Relaxed point defects in Ge3Li6CdTe2S4Se4 (Pc)

Each is one defect in a periodic cell, named by the atoms that it adds and removes. Nearby atoms may have rearranged, and its site needn't be the most stable one. Unless it was free, the lattice is the bulk crystal's, which may come from another functional.

Cd in place of one Te atom (Cd5Ge12Li24S16Se16Te7, charge +4), loosely relaxed in r2SCAN:
80
Lattice="3.9624 7.0419 -9.8211 3.9624 -7.0419 -9.8211 -13.9395 0 0.0647" pbc="T T T"
Cd 6.41 -0.536 -17.921
Li 4.122 1.128 -17.256
Ge 2.5 -2.07 -16.663
Se 0.446 -1.013 -16.508
Li -4.459 -2.173 -16.387
S 5.951 0.841 -15.659
Li 0.814 1.291 -15.493
Se -1.553 2.188 -15.524
Li -6.461 2.703 -15.068
Cd -1.049 -2.414 -14.766
Ge -7.849 -1.191 -14.667
Se -3.356 -1.116 -14.429
Te 3.717 -2.188 -14.326
Li -3.034 1.281 -13.577
Li 4.119 1.963 -13.598
S 1.836 1.204 -13.356
S -4.951 -4.443 -13.333
S -4.934 2.66 -13.271
Ge -4.496 -2.375 -12.79
Ge -4.517 4.748 -12.758
Se 0.293 -2.478 -12.468
Te -6.729 -1.061 -12.359
Li 2.259 -0.863 -12.282
Se 0.269 4.537 -12.31
Ge 0.642 2.265 -11.862
Li -6.45 -5.375 -11.7
Ge 0.498 -4.644 -11.656
S -8.721 -4.589 -11.64
Se -1.415 1.146 -11.598
Li -6.312 1.71 -11.574
S -8.643 2.24 -11.448
Ge 3.521 -5.683 -10.952
Se -3.515 -2.097 -10.659
Li -1.143 -1.23 -10.699
Se -3.533 5.059 -10.629
Li -1.122 5.798 -10.622
Li -8.351 -2.536 -10.466
Li -8.319 4.444 -10.473
S 3.713 -1.039 -10.43
S 3.843 6.346 -10.158
Ge -9.745 1.063 -9.963
Cd -2.915 -4.528 -9.884
Cd -2.847 2.625 -9.939
Te 1.928 2.282 -9.588
Se -5.297 -5.859 -9.464
Te 1.828 -4.456 -9.392
Se -5.099 1.24 -9.411
Li -4.961 -1.223 -8.733
Li -5.028 5.725 -8.724
Li 2.217 -1.681 -8.606
S -0.204 -1.301 -8.466
S -7.01 -2.601 -8.4
S -7.021 4.473 -8.43
S -0.146 5.949 -8.373
Ge -6.017 -4.407 -7.874
Ge -6.457 2.422 -7.89
Li 0.353 0.825 -7.668
Te -8.666 1.065 -7.575
Se -1.493 2.716 -7.561
Li 1.014 3.802 -7.554
Se -1.834 -4.53 -7.455
Ge -1.393 -2.281 -6.914
Li -8.406 -1.636 -6.657
Se -3.458 -1.181 -6.641
Li -3.302 1.286 -6.576
S -10.694 -2.29 -6.453
S -10.838 4.556 -6.388
Se -5.455 2.178 -5.752
S 1.659 0.972 -5.677
Li -10.277 2.288 -5.483
Ge -11.84 -1.101 -5.014
Cd -4.954 -2.36 -4.792
Te -0.142 -2.357 -4.592
Se -7.25 -1.075 -4.529
Li 0.253 2.077 -4.07
Li -6.908 1.361 -3.842
S -1.882 1.141 -2.93
Te -10.769 -1.055 -2.623
Li -1.549 -1.286 -2.329
Se -5.399 1.117 -1.762

Cd in place of one Te atom (Cd5Ge12Li24S16Se16Te7, charge -2), loosely relaxed in r2SCAN:
80
Lattice="3.9624 7.0419 -9.8211 3.9624 -7.0419 -9.8211 -13.9395 0 0.0647" pbc="T T T"
Te -4.911 1.146 -17.283
Li 4.161 1.078 -17.138
Li -4.466 -1.72 -16.649
Se 0.554 -1.151 -16.496
Li 0.837 1.245 -15.629
Se -1.565 2.117 -15.549
Ge -7.665 -1.049 -15.391
Li -6.547 2.864 -15.307
S 5.26 1.817 -15.139
Cd -1.009 -2.442 -14.778
Te 3.924 -2.246 -14.457
Se -3.325 -1.153 -14.433
Li -3.049 1.308 -13.655
S -4.977 -4.475 -13.306
S 1.742 1.138 -13.333
S -5.019 2.655 -13.34
Li 4.137 1.261 -13.216
Ge -4.611 -2.354 -12.838
Ge -4.501 4.698 -12.723
Te -6.858 -1.139 -12.623
Li 2.256 -1.061 -12.474
Se 0.19 -2.514 -12.393
Se 0.331 4.489 -12.397
Ge 0.555 -4.767 -11.824
Li -6.524 1.562 -11.762
Ge 0.597 2.211 -11.804
Li -6.504 -5.328 -11.662
Se -1.498 1.132 -11.591
S -8.796 -4.675 -11.31
S -8.795 2.317 -11.278
Se -3.581 -2.126 -10.715
Li -1.207 -1.248 -10.643
Se -3.413 4.891 -10.616
Li -1.045 5.796 -10.596
S 3.65 6.083 -10.459
Li -8.378 -2.443 -10.433
S 3.585 -0.967 -10.446
Li -8.318 4.57 -10.43
Cd -3.105 -4.612 -9.972
Ge -9.924 -5.884 -9.878
Ge -9.893 1.11 -9.811
Cd -2.954 2.436 -9.77
Se -5.407 -5.919 -9.467
Te 1.743 -4.681 -9.46
Se -5.294 1.168 -9.533
Te 1.762 2.316 -9.444
Li -4.989 -1.29 -8.765
Li -4.892 5.736 -8.753
Li 2.213 5.037 -8.713
Li 2.072 -1.836 -8.617
S -0.29 -1.221 -8.452
S -6.899 4.47 -8.457
S -6.991 -2.594 -8.412
S -0.094 5.897 -8.349
Ge -6.505 2.386 -7.914
Ge -6.563 -4.668 -7.845
Se -1.914 -4.582 -7.672
Te -8.692 1.024 -7.494
Se -1.672 2.511 -7.459
Li 0.304 0.855 -7.417
Ge -1.445 -2.35 -6.869
Ge -1.311 4.78 -6.875
Li -8.349 -1.68 -6.68
Se -3.515 -1.116 -6.702
S -10.546 4.321 -6.701
S -10.666 -1.953 -6.452
Li -3.113 1.224 -5.758
Se -5.481 2.14 -5.784
S 1.509 1.055 -5.352
Li -10.428 2.379 -5.418
Cd 0.27 -3.041 -5.059
Cd -4.91 -2.461 -4.933
Ge 1.943 -1.088 -4.888
Se -7.201 -1.157 -4.51
Li -6.939 1.321 -3.876
Li 0.096 2.089 -3.706
S -2.173 1.223 -3.493
Te -10.639 -1.011 -2.507
Li -1.73 -0.895 -2.52
Se -5.436 1.082 -1.811

Cd in place of one Te atom (Cd5Ge12Li24S16Se16Te7, charge +3, atomic moments summing to 0.6 μB), loosely relaxed in r2SCAN:
80
Lattice="3.9624 7.0419 -9.8211 3.9624 -7.0419 -9.8211 -13.9395 0 0.0647" pbc="T T T"
Cd 6.49 -0.333 -17.981
Li 4.073 1.135 -17.231
Ge 2.502 -2.081 -16.666
Se 0.438 -1.035 -16.501
Li -4.452 -2.079 -16.426
S -6.877 -2.287 -16.243
Li 0.791 1.281 -15.492
Se -1.583 2.195 -15.535
S 5.703 0.948 -15.411
Li -6.543 2.696 -15.06
Cd -1.048 -2.397 -14.71
Ge -7.924 -1.118 -14.632
Se -3.364 -1.091 -14.425
Te 3.7 -2.27 -14.325
Li -3.04 1.29 -13.567
Li 4.146 1.942 -13.603
S -4.952 -4.426 -13.393
S 1.834 1.233 -13.358
S -4.96 2.637 -13.299
Ge -4.51 -2.367 -12.803
Ge -4.52 4.72 -12.778
Se 0.282 -2.462 -12.449
Te -6.744 -1.088 -12.322
Li 2.244 -0.87 -12.321
Se 0.241 4.544 -12.299
Ge 0.622 2.271 -11.864
Li -6.402 -5.391 -11.743
S -8.656 -4.663 -11.663
Ge 0.573 -4.661 -11.572
Se -1.429 1.141 -11.587
Li -6.331 1.679 -11.594
S -8.649 2.225 -11.429
Ge 3.573 -5.809 -11.041
Se -3.523 -2.11 -10.672
Li -1.136 -1.249 -10.71
Se -3.538 5.012 -10.643
Li -1.145 5.847 -10.605
Li -8.424 -2.61 -10.466
Li -8.322 4.431 -10.479
S 3.673 -1.042 -10.419
S 3.847 6.184 -10.307
Cd -2.87 -4.546 -9.93
Ge -9.747 1.051 -9.947
Cd -2.872 2.581 -9.9
Te 1.925 2.286 -9.589
Se -5.303 -5.865 -9.474
Se -5.139 1.224 -9.43
Te 2.127 -4.641 -9.189
Li -4.94 -1.219 -8.728
Li -5.014 5.718 -8.739
Li 2.183 -1.794 -8.609
S -0.208 -1.275 -8.468
S -7.007 -2.595 -8.431
S -7.008 4.471 -8.44
S -0.144 5.965 -8.348
Ge -6.028 -4.407 -7.893
Ge -6.454 2.419 -7.891
Li 0.368 0.846 -7.672
Li 1.072 3.919 -7.622
Se -1.879 -4.504 -7.459
Te -8.681 1.084 -7.539
Se -1.512 2.692 -7.544
Ge -1.392 -2.265 -6.92
Li -8.407 -1.637 -6.685
Se -3.445 -1.127 -6.621
S -10.683 -2.283 -6.442
Li -3.192 1.32 -6.269
Se -5.456 2.196 -5.753
S 1.689 0.997 -5.692
Li -10.308 2.421 -5.529
Ge -11.822 -1.077 -5.021
Cd -4.944 -2.351 -4.798
Te -0.121 -2.359 -4.609
Se -7.254 -1.096 -4.547
Li 0.274 2.018 -4.057
Li -6.908 1.347 -3.853
S -1.838 1.105 -3.016
Te -10.753 -1.061 -2.613
Li -1.563 -1.285 -2.429
Se -5.407 1.107 -1.814

Cd in place of one Te atom (Cd5Ge12Li24S16Se16Te7, charge +1, atomic moments summing to 0.6 μB), loosely relaxed in r2SCAN:
80
Lattice="3.9624 7.0419 -9.8211 3.9624 -7.0419 -9.8211 -13.9395 0 0.0647" pbc="T T T"
Li 4.291 0.922 -17.418
Te -4.796 1.048 -17.416
Li -4.42 -1.692 -16.559
Se 0.586 -1.115 -16.596
Li 0.85 1.237 -15.598
Se -1.545 2.104 -15.597
S 5.649 0.934 -15.425
Li -6.451 2.51 -15.286
Cd -0.96 -2.433 -14.867
Ge -7.831 -1.157 -14.858
Te 3.817 -2.325 -14.476
Se -3.262 -1.148 -14.388
Li -2.975 1.312 -13.668
Li 4.228 1.515 -13.546
S 1.869 1.13 -13.372
S -4.999 2.54 -13.348
Ge -4.47 -2.423 -12.811
Ge -4.581 4.617 -12.792
Se 0.607 4.567 -12.679
Se 0.279 -2.489 -12.483
Te -6.754 -1.172 -12.47
Li 2.339 -1.014 -12.414
Ge 0.634 -4.718 -11.91
Ge 0.747 2.281 -11.891
Li -6.389 -5.415 -11.698
Li -6.426 1.58 -11.68
Se -1.375 1.277 -11.642
S -8.682 -4.729 -11.428
S -8.735 2.199 -11.412
Li -1.179 5.699 -10.763
Se -3.477 -2.126 -10.68
Li -1.117 -1.155 -10.686
Se -3.522 4.895 -10.685
S 3.643 6.042 -10.645
Li -8.414 -2.543 -10.393
S 3.567 -1.044 -10.358
Li -8.386 4.407 -10.428
Ge -9.795 -5.946 -10.002
Ge -9.853 1.057 -9.901
Cd -2.886 -4.539 -9.754
Cd -2.955 2.461 -9.82
Te 1.871 -4.718 -9.569
Se -5.227 -5.827 -9.49
Se -5.262 1.145 -9.492
Te 1.869 2.387 -9.518
Li -5.058 -1.339 -8.831
Li -4.987 5.766 -8.792
Li 2.25 5.108 -8.685
S -0.118 5.793 -8.553
Li 2.051 -1.869 -8.537
S -7.065 -2.583 -8.36
S -0.247 -1.143 -8.393
S -6.974 4.429 -8.444
Ge -6.519 -4.659 -7.905
Ge -6.499 2.361 -7.893
Li 0.355 0.986 -7.511
Te -8.763 1.073 -7.526
Se -1.693 2.492 -7.493
Se -1.647 -4.501 -7.399
Ge -1.331 4.76 -7.018
Ge -1.433 -2.197 -6.853
Se -3.55 -1.086 -6.756
Li -8.673 -1.733 -6.689
S -10.674 4.685 -6.485
S -11.062 -2.342 -6.249
Li -3.155 1.252 -5.79
Se -5.505 2.139 -5.756
S 1.577 1.002 -5.454
Li -10.384 2.48 -5.466
Cd -5.045 -2.449 -5.058
Ge 1.78 -1.116 -4.828
Se -7.334 -1.186 -4.573
Cd -0.882 -1.683 -4.102
Li -6.896 1.246 -3.81
Li 0.152 2.007 -3.783
S -2.133 1.118 -3.547
S -8.882 2.548 -3.541
Te -10.77 -1.15 -2.498
Se -5.339 1.123 -1.735
Li -2.46 -0.388 -1.623

Cd in place of one Ge atom (Cd5Ge11Li24S16Se16Te8, charge -2), loosely relaxed in r2SCAN:
80
Lattice="3.9624 7.0419 -9.8211 3.9624 -7.0419 -9.8211 -13.9395 0 0.0647" pbc="T T T"
Li 4.293 1.025 -17.423
Te -4.809 1.158 -17.23
Li -4.489 -1.532 -16.626
Se 0.527 -1.116 -16.514
S -6.768 -2.275 -16.259
Li 0.839 1.231 -15.521
Se -1.488 2.145 -15.524
S 5.543 0.993 -15.33
Li -6.403 2.497 -15.334
Ge -7.908 -1.101 -14.804
Cd -0.969 -2.454 -14.748
Te 3.794 -2.403 -14.413
Se -3.285 -1.171 -14.4
Li -3.005 1.304 -13.702
Li 4.096 1.922 -13.57
S 1.791 1.174 -13.295
S -4.998 2.601 -13.313
Ge -4.511 -2.396 -12.807
Ge -4.559 4.681 -12.783
Te -6.737 -1.068 -12.454
Se 0.239 -2.475 -12.409
Li 2.316 -1.008 -12.414
Se 0.227 4.532 -12.381
Ge 0.61 -4.731 -11.758
Ge 0.587 2.276 -11.822
Li -6.443 -5.304 -11.687
S -8.575 -4.474 -11.703
Se -1.483 1.144 -11.584
Li -6.409 1.622 -11.649
S -8.723 2.149 -11.376
Se -3.525 -2.136 -10.66
Li -1.157 -1.247 -10.672
Se -3.531 4.933 -10.657
Li -1.151 5.849 -10.65
S 3.582 5.686 -10.513
Li -8.375 -2.58 -10.39
S 3.596 -1.048 -10.374
Li -8.466 4.376 -10.422
Cd -9.716 -6.027 -10.167
Ge -9.898 1.054 -9.891
Cd -3.007 -4.603 -9.803
Cd -2.973 2.486 -9.824
Te 1.754 -4.624 -9.497
Se -5.275 1.151 -9.45
Te 1.786 2.314 -9.482
Se -5.332 -5.857 -9.442
Li -4.99 5.779 -8.75
Li 2.055 -1.988 -8.669
Li -4.962 -1.324 -8.721
Li 2.188 5.145 -8.712
S -6.957 -2.569 -8.365
S -0.242 -1.187 -8.423
S -6.978 4.455 -8.444
S -0.171 5.857 -8.431
Ge -6.525 2.394 -7.874
Ge -6.579 -4.67 -7.794
Li 0.276 0.948 -7.542
Te -8.799 1.138 -7.495
Se -1.73 2.532 -7.476
Se -1.775 -4.541 -7.439
Ge -1.397 -2.281 -6.914
Ge -1.357 4.805 -6.921
Li -8.47 -1.647 -6.758
Se -3.447 -1.117 -6.652
S -10.762 -2.311 -6.441
Se -5.49 2.134 -5.76
Li -3.111 1.256 -5.714
S 1.615 0.969 -5.573
Li -10.455 2.575 -5.413
Ge -11.883 -1.118 -4.989
Cd -4.957 -2.456 -4.911
Te -0.213 -2.339 -4.564
Se -7.28 -1.153 -4.565
Li -6.902 1.291 -3.828
Li 0.162 1.866 -3.758
S -2.215 1.209 -3.486
S -8.889 2.571 -3.542
Te -10.779 -1.102 -2.598
Li -1.691 -0.955 -2.531
Se -5.445 1.171 -1.754

Cd in place of one Ge atom (Cd5Ge11Li24S16Se16Te8, charge -1, atomic moments summing to 0.6 μB), loosely relaxed in r2SCAN:
80
Lattice="3.9624 7.0419 -9.8211 3.9624 -7.0419 -9.8211 -13.9395 0 0.0647" pbc="T T T"
Li 4.337 0.926 -17.385
Te -4.825 1.168 -17.221
Li -4.486 -1.553 -16.597
Se 0.527 -1.122 -16.518
S -6.761 -2.275 -16.257
Li 0.885 1.229 -15.563
Se -1.466 2.131 -15.549
S 5.564 1 -15.329
Li -6.411 2.515 -15.287
Cd -0.973 -2.453 -14.757
Ge -7.898 -1.098 -14.804
Te 3.789 -2.373 -14.428
Se -3.283 -1.167 -14.392
Li -2.982 1.31 -13.693
Li 4.096 1.904 -13.564
S -4.977 -4.461 -13.335
S 1.786 1.175 -13.313
S -4.982 2.605 -13.304
Ge -4.519 -2.385 -12.802
Ge -4.545 4.683 -12.771
Se 0.255 -2.47 -12.409
Te -6.743 -1.052 -12.447
Li 2.328 -0.988 -12.416
Se 0.212 4.518 -12.391
Ge 0.593 -4.734 -11.833
Ge 0.581 2.264 -11.833
Li -6.525 -5.274 -11.669
S -8.728 -4.427 -11.622
Se -1.486 1.135 -11.58
Li -6.417 1.653 -11.638
S -8.735 2.193 -11.373
Se -3.528 -2.125 -10.66
Li -1.155 -1.243 -10.664
Li -1.153 5.821 -10.657
Se -3.534 4.939 -10.642
S 3.497 5.677 -10.496
Li -8.336 -2.487 -10.375
S 3.622 -1.027 -10.392
Li -8.478 4.398 -10.391
Cd -9.635 -6.135 -10.142
Ge -9.894 1.077 -9.89
Cd -3.033 -4.593 -9.824
Cd -2.976 2.485 -9.827
Se -5.362 -5.847 -9.464
Te 1.781 -4.628 -9.517
Te 1.774 2.298 -9.484
Se -5.282 1.163 -9.446
Li 2.134 -1.928 -8.653
Li -4.961 -1.306 -8.724
Li 2.147 5.056 -8.672
Li -4.999 5.785 -8.746
S -6.956 -2.55 -8.355
S -0.19 -1.213 -8.43
S -6.988 4.468 -8.433
S -0.173 5.823 -8.444
Ge -6.53 2.402 -7.868
Ge -6.576 -4.65 -7.798
Se -1.683 -4.561 -7.514
Li 0.285 0.938 -7.534
Te -8.804 1.145 -7.494
Se -1.734 2.509 -7.475
Ge -1.364 -2.298 -6.93
Ge -1.372 4.78 -6.937
Li -8.463 -1.624 -6.743
Se -3.421 -1.149 -6.672
S -10.746 -2.311 -6.431
Li -3.131 1.239 -5.735
Se -5.505 2.135 -5.748
S 1.619 0.973 -5.55
Li -10.436 2.567 -5.442
Ge -11.882 -1.121 -4.985
Cd -4.965 -2.464 -4.923
Te -0.202 -2.365 -4.571
Se -7.275 -1.143 -4.554
Li -6.934 1.306 -3.817
Li 0.141 1.911 -3.8
S -2.199 1.192 -3.505
Te -10.785 -1.102 -2.596
Li -1.722 -0.986 -2.58
Se -5.434 1.158 -1.747

Ge in place of one S atom (Cd4Ge13Li24S15Se16Te8, charge -2), loosely relaxed in r2SCAN:
80
Lattice="3.9624 7.0419 -9.8211 3.9624 -7.0419 -9.8211 -13.9395 0 0.0647" pbc="T T T"
Li 4.043 0.899 -17.719
Te -5.622 1.148 -16.837
Li -4.569 -1.582 -16.618
Se 0.567 -1.136 -16.516
Ge 5.854 1.135 -15.847
Se -1.589 2.003 -15.613
Li 0.767 1.245 -15.523
Ge -7.771 -1.14 -15.084
Li -6.44 3.025 -14.977
Cd -1.028 -2.385 -14.782
Te 3.865 -2.348 -14.474
Se -3.358 -1.154 -14.401
Li -2.96 1.31 -13.684
Li 4.182 2.023 -13.604
S 1.878 1.22 -13.351
S -4.935 -4.523 -13.274
S -4.966 2.606 -13.21
Ge -4.549 -2.412 -12.789
Ge -4.495 4.684 -12.705
Se 0.275 -2.449 -12.469
Te -6.852 -1.277 -12.487
Li 2.363 -0.972 -12.517
Se 0.273 4.523 -12.476
Ge 0.637 -4.715 -11.916
Ge 0.647 2.281 -11.866
Li -6.467 1.45 -11.689
Li -6.45 -5.323 -11.556
Se -1.401 1.113 -11.608
S -8.715 2.261 -11.367
S -8.797 -4.789 -11.15
Li -1.112 5.811 -10.755
Se -3.486 -2.075 -10.689
Li -1.096 -1.255 -10.668
Se -3.441 4.893 -10.607
S 3.59 -1.006 -10.439
Li -8.449 4.514 -10.4
S 3.56 6.044 -10.368
Li -8.394 -2.55 -10.282
Cd -2.972 -4.547 -9.88
Ge -9.877 1.089 -9.91
Cd -2.938 2.413 -9.847
Ge -10.005 -5.935 -9.67
Se -5.119 -5.932 -9.571
Te 1.645 -4.623 -9.538
Se -5.277 1.16 -9.462
Te 1.832 2.374 -9.513
Li -4.998 -1.384 -8.753
Li -4.915 5.799 -8.766
Li 2.106 -1.913 -8.671
Li 2.195 5.136 -8.582
S -0.196 5.669 -8.522
S -6.948 -2.632 -8.396
S -0.199 -1.163 -8.398
S -6.96 4.52 -8.449
Ge -6.778 -4.903 -8.004
Ge -6.515 2.437 -7.908
Te -8.727 1.083 -7.551
Se -1.809 -4.511 -7.459
Li 0.338 0.996 -7.484
Se -1.754 2.434 -7.462
Ge -1.401 -2.266 -6.922
Ge -1.372 4.701 -6.935
Li -8.335 -1.688 -6.759
Se -3.463 -1.146 -6.659
S -10.719 -2.062 -6.451
S -10.646 4.422 -6.503
Se -5.52 2.184 -5.769
Li -3.166 1.219 -5.734
S 1.556 1.094 -5.401
Li -10.327 2.387 -5.39
Cd -4.989 -2.656 -5.023
Ge -11.88 -0.998 -4.934
Te -0.171 -2.312 -4.568
Se -7.23 -1.192 -4.524
Li -6.908 1.27 -3.836
S -2.122 1.212 -3.556
Li 0.161 1.992 -3.58
Te -10.741 -1.057 -2.56
Li -1.669 -0.929 -2.576
Se -5.373 1.177 -1.808

Ge in place of one Se atom (Cd4Ge13Li24S16Se15Te8, charge -2), loosely relaxed in r2SCAN:
80
Lattice="3.9624 7.0419 -9.8211 3.9624 -7.0419 -9.8211 -13.9395 0 0.0647" pbc="T T T"
Li 4.367 1.029 -17.325
Te -4.906 1.225 -17.28
Li -4.452 -1.518 -16.518
Se 0.608 -1.106 -16.412
S -6.711 -2.256 -16.209
Li 0.845 1.302 -15.59
Se -1.549 2.149 -15.556
S 5.591 0.997 -15.256
Li -6.488 2.623 -15.321
Ge -7.876 -1.103 -14.749
Cd -0.882 -2.418 -14.604
Te 3.844 -2.386 -14.3
Se -3.268 -1.183 -14.317
Li -2.986 1.313 -13.612
Li 4.144 1.97 -13.544
S 1.827 1.268 -13.372
S -5 2.576 -13.41
Ge -4.445 4.663 -12.859
Ge -4.506 -2.484 -12.781
Li 2.32 -0.881 -12.464
Se 0.404 -2.436 -12.375
Te -6.73 -1.135 -12.375
Se 0.265 4.566 -12.402
Ge 0.306 -4.921 -11.959
Ge 0.612 2.3 -11.871
Li -6.473 -5.519 -11.665
Li -6.348 1.669 -11.644
Se -1.456 1.228 -11.516
S -8.735 -4.782 -11.354
S -8.674 2.299 -11.365
Li -1.143 -1.259 -10.78
Se -3.453 -2.379 -10.667
Ge -3.77 5.418 -10.639
Li -8.337 4.557 -10.454
Li -8.418 -2.567 -10.439
S 3.635 -0.964 -10.448
Li -0.951 5.413 -10.373
S 3.649 6.044 -10.411
Ge 4.005 -5.905 -9.953
Ge -9.837 1.133 -9.914
Cd -2.799 3.062 -9.932
Cd -3.098 -4.904 -9.842
Te 1.768 -4.723 -9.553
Se -5.078 1.386 -9.456
Te 1.847 2.394 -9.52
Se -5.494 -5.996 -9.369
Li -4.909 -1.227 -8.867
Li 2.052 -1.986 -8.794
Li 2.243 5.148 -8.612
S -6.949 -2.526 -8.497
S -0.242 -1.195 -8.498
S -7.026 4.482 -8.368
Li -5.068 5.793 -8.443
S -0.052 5.844 -8.247
Ge -6.59 -4.597 -7.841
Ge -6.44 2.43 -7.838
Se -1.727 -4.575 -7.556
Li 0.281 0.964 -7.603
Te -8.718 1.118 -7.544
Se -1.708 2.538 -7.485
Ge -1.423 -2.296 -7.017
Li -8.552 -1.674 -6.946
Ge -1.312 4.746 -6.821
Se -3.475 -1.158 -6.735
S -10.834 -2.264 -6.572
Li -3.103 1.216 -5.748
Se -5.493 2.178 -5.673
S 1.575 1.037 -5.601
Li -10.412 2.526 -5.515
Ge 2.019 -1.074 -5.14
Cd -4.98 -2.422 -4.933
Se -7.332 -1.23 -4.834
Te -0.218 -2.362 -4.671
Li -7.021 1.077 -3.815
Li 0.151 1.855 -3.743
S -2.127 1.2 -3.582
S -8.988 2.509 -3.54
Te -10.758 -1.144 -2.761
Li -1.639 -0.905 -2.64
Se -6.194 0.178 -1.538

Ge in place of one Se atom (Cd4Ge13Li24S16Se15Te8, charge -1, atomic moments summing to 0.5 μB), loosely relaxed in r2SCAN:
80
Lattice="3.9624 7.0419 -9.8211 3.9624 -7.0419 -9.8211 -13.9395 0 0.0647" pbc="T T T"
Li 4.377 1.037 -17.321
Te -4.895 1.17 -17.278
Li -4.427 -1.559 -16.554
Se 0.61 -1.111 -16.42
S -6.696 -2.26 -16.209
Li 0.838 1.287 -15.566
Se -1.559 2.142 -15.563
S 5.592 0.999 -15.255
Li -6.48 2.603 -15.325
Ge -7.871 -1.101 -14.759
Cd -0.902 -2.434 -14.62
Te 3.853 -2.395 -14.284
Se -3.273 -1.165 -14.347
Li -3.002 1.32 -13.615
Li 4.106 1.92 -13.553
S -5.018 2.593 -13.392
S 1.786 1.208 -13.336
Ge -4.531 4.702 -12.943
Ge -4.514 -2.44 -12.801
Se 0.397 -2.462 -12.374
Te -6.742 -1.122 -12.373
Li 2.316 -0.935 -12.434
Se 0.288 4.548 -12.434
Ge 0.277 -4.924 -11.933
Ge 0.602 2.288 -11.846
Li -6.492 -5.462 -11.682
Li -6.393 1.671 -11.66
Se -1.498 1.257 -11.499
S -8.762 -4.791 -11.364
S -8.714 2.294 -11.383
Li -1.135 -1.244 -10.768
Ge -3.564 5.262 -10.77
Se -3.454 -2.317 -10.682
Li -8.428 -2.582 -10.446
S 3.631 -0.975 -10.429
Li -8.367 4.531 -10.437
Li -0.751 5.578 -10.413
S 3.635 6.033 -10.41
Ge 3.991 -5.913 -9.953
Ge -9.856 1.128 -9.919
Cd -3.093 -4.788 -9.778
Cd -2.863 2.866 -9.798
Te 1.754 -4.711 -9.566
Se -5.128 1.34 -9.475
Te 1.831 2.383 -9.507
Se -5.461 -5.943 -9.415
Li -4.919 -1.25 -8.853
Li 2.071 -1.993 -8.773
Li 2.257 5.136 -8.596
S -6.954 -2.562 -8.5
S -0.22 -1.201 -8.488
Li -4.991 5.825 -8.493
S -6.952 4.494 -8.418
S -0.033 5.848 -8.225
Ge -6.458 2.43 -7.852
Ge -6.604 -4.63 -7.841
Li 0.283 0.959 -7.599
Se -1.716 -4.565 -7.516
Te -8.733 1.158 -7.544
Se -1.704 2.544 -7.441
Ge -1.407 -2.283 -6.996
Li -8.535 -1.633 -6.969
Ge -1.302 4.766 -6.798
Se -3.463 -1.141 -6.737
S -10.8 -2.266 -6.552
Li -3.112 1.219 -5.727
Se -5.498 2.167 -5.702
S 1.585 1.028 -5.598
Li -10.41 2.536 -5.508
Ge 2.027 -1.08 -5.154
Cd -4.982 -2.426 -4.955
Se -7.336 -1.183 -4.845
Te -0.193 -2.375 -4.657
Li -7.027 1.132 -3.835
Li 0.134 1.85 -3.751
S -2.154 1.211 -3.551
S -8.987 2.543 -3.535
Te -10.788 -1.121 -2.724
Li -1.621 -0.907 -2.651
Se -6.273 0.205 -1.495

Ge in place of one Te atom (Cd4Ge13Li24S16Se16Te7, charge -2), loosely relaxed in r2SCAN:
80
Lattice="3.9624 7.0419 -9.8211 3.9624 -7.0419 -9.8211 -13.9395 0 0.0647" pbc="T T T"
Li 4.347 1.018 -17.408
Ge -4.835 1.074 -17.263
Li -4.525 -1.475 -16.636
Se 0.523 -1.134 -16.511
S -6.784 -2.286 -16.273
Li 0.79 1.267 -15.572
Se -1.558 2.129 -15.603
Li -6.348 2.438 -15.459
S 5.554 0.992 -15.306
Ge -7.915 -1.108 -14.812
Cd -1.005 -2.446 -14.738
Te 3.785 -2.392 -14.4
Se -3.329 -1.154 -14.412
Li -2.971 1.32 -13.706
Li 4.114 1.927 -13.556
S -4.981 -4.473 -13.353
S 1.792 1.221 -13.335
S -5.008 2.562 -13.346
Ge -4.523 -2.397 -12.803
Ge -4.555 4.634 -12.801
Se 0.248 -2.479 -12.404
Te -6.813 -1.156 -12.424
Li 2.277 -0.957 -12.447
Se 0.236 4.564 -12.402
Ge 0.635 -4.746 -11.779
Ge 0.595 2.306 -11.847
Li -6.445 1.597 -11.675
Li -6.418 -5.389 -11.637
Se -1.454 1.143 -11.587
S -8.701 -4.828 -11.391
S -8.737 2.257 -11.349
Se -3.511 -2.121 -10.674
Li -1.134 -1.248 -10.663
Se -3.547 4.911 -10.663
Li -1.174 5.842 -10.655
S 3.617 6.036 -10.466
Li -8.441 -2.647 -10.359
S 3.583 -1.012 -10.424
Li -8.473 4.501 -10.38
Ge -9.891 1.084 -9.898
Cd -3.017 -4.602 -9.818
Cd -2.973 2.474 -9.838
Ge -9.607 -6.016 -9.71
Se -5.292 -5.844 -9.456
Te 1.947 -4.711 -9.52
Se -5.278 1.162 -9.47
Te 1.813 2.383 -9.5
Li -5.028 5.819 -8.765
Li 2.127 -2.008 -8.662
Li -4.969 -1.321 -8.747
Li 2.19 5.208 -8.687
S -6.952 -2.558 -8.452
S -0.18 -1.205 -8.42
S -7.017 4.494 -8.409
S -0.178 5.852 -8.42
Ge -6.781 -4.726 -7.875
Ge -6.537 2.415 -7.895
Se -1.713 -4.545 -7.473
Li 0.319 0.959 -7.538
Te -8.794 1.106 -7.516
Se -1.724 2.507 -7.487
Ge -1.377 -2.287 -6.928
Ge -1.375 4.775 -6.926
Li -8.433 -1.717 -6.795
Se -3.432 -1.137 -6.672
S -10.74 -2.328 -6.438
Se -5.519 2.142 -5.764
Li -3.149 1.248 -5.748
S 1.621 0.997 -5.527
Li -10.408 2.552 -5.485
Cd -4.976 -2.52 -4.958
Ge -11.857 -1.111 -4.994
Te -0.187 -2.345 -4.574
Se -7.283 -1.174 -4.572
Li -6.935 1.283 -3.822
Li 0.153 1.84 -3.7
S -2.2 1.23 -3.539
Te -10.759 -1.121 -2.602
Li -1.673 -0.902 -2.599
Se -5.425 1.169 -1.758
